Relaxed crystal structures

HfSeS2 (Pm), relaxed in r2SCAN+D4:
{"group": "Pm", "cell": {"a": 5.197, "b": 3.638, "c": 9.225, "beta": 97.5}, "sites": [["Hf", "1a", 0.216, 0, 0.349], ["Hf", "1b", 0.7838, 0.5, 0.6475], ["Se", "1a", 0.0558, 0, 0.8255], ["Se", "1a", 0.6064, 0, 0.8332], ["S", "1b", 0.9757, 0.5, 0.181], ["S", "1b", 0.3751, 0.5, 0.1793], ["S", "1a", 0.738, 0, 0.4474], ["S", "1b", 0.2622, 0.5, 0.5488]]}

HfTiSe2S4 (Pm), relaxed in r2SCAN+D4:
{"group": "Pm", "cell": {"a": 5.162, "b": 3.547, "c": 9.108, "beta": 97.5}, "sites": [["Ti", "1a", 0.216, 0, 0.347], ["Hf", "1b", 0.7811, 0.5, 0.6435], ["Se", "1a", 0.0604, 0, 0.8232], ["Se", "1a", 0.6085, 0, 0.8379], ["S", "1b", 0.9805, 0.5, 0.1859], ["S", "1b", 0.3734, 0.5, 0.1837], ["S", "1a", 0.7348, 0, 0.4411], ["S", "1b", 0.2592, 0.5, 0.5404]]}

HfZrSe2S4 (Pm), relaxed in r2SCAN+D4:
{"group": "Pm", "cell": {"a": 5.214, "b": 3.658, "c": 9.238, "beta": 97.48}, "sites": [["Zr", "1a", 0.216, 0, 0.348], ["Hf", "1b", 0.7834, 0.5, 0.6466], ["Se", "1a", 0.0544, 0, 0.8239], ["Se", "1a", 0.6067, 0, 0.8319], ["S", "1b", 0.977, 0.5, 0.1784], ["S", "1b", 0.3731, 0.5, 0.1765], ["S", "1a", 0.7382, 0, 0.4476], ["S", "1b", 0.2626, 0.5, 0.5498]]}

HfSb2Se5 (P-3m1), relaxed in r2SCAN+D4:
{"group": "P-3m1", "cell": {"a": 3.91, "c": 16.343}, "sites": [["Hf", "1a", 0, 0, 0], ["Se", "2d", "1/3", "2/3", 0.0912], ["Se", "2d", "2/3", "1/3", 0.2845], ["Sb", "2d", "1/3", "2/3", 0.3819], ["Se", "1b", 0, 0, 0.5]]}

HfSeS2 (P21/m), relaxed in r2SCAN+D4:
{"group": "P2_1/m", "cell": {"a": 5.122, "b": 3.647, "c": 9.298, "beta": 98.15}, "sites": [["Hf", "2e", 0.2105, 0.25, 0.35], ["S", "2e", 0.0517, 0.25, 0.806], ["Se", "2e", 0.6302, 0.25, 0.8413], ["S", "2e", 0.7348, 0.25, 0.4507]]}

HfSeS2 (Pm), relaxed in r2SCAN+D4:
{"group": "Pm", "cell": {"a": 5.117, "b": 3.645, "c": 9.326, "beta": 95.16}, "sites": [["Hf", "1a", 0.181, 0, 0.35], ["Hf", "1b", 0.7296, 0.5, 0.6476], ["Se", "1a", 0.5524, 0, 0.838], ["S", "1a", 0.9768, 0, 0.8019], ["Se", "1b", 0.9404, 0.5, 0.1604], ["S", "1b", 0.377, 0.5, 0.1953], ["S", "1a", 0.6965, 0, 0.4499], ["S", "1b", 0.2126, 0.5, 0.5477]]}

Hf2Se3S3 (Pm), relaxed in r2SCAN+D4:
{"group": "Pm", "cell": {"a": 5.202, "b": 3.66, "c": 9.338, "beta": 97.35}, "sites": [["Hf", "1a", 0.212, 0, 0.352], ["Hf", "1b", 0.7798, 0.5, 0.6469], ["Se", "1a", 0.0515, 0, 0.8214], ["Se", "1a", 0.6027, 0, 0.8305], ["S", "1b", 0.9598, 0.5, 0.195], ["Se", "1b", 0.3771, 0.5, 0.1642], ["S", "1a", 0.7339, 0, 0.4507], ["S", "1b", 0.2597, 0.5, 0.5486]]}
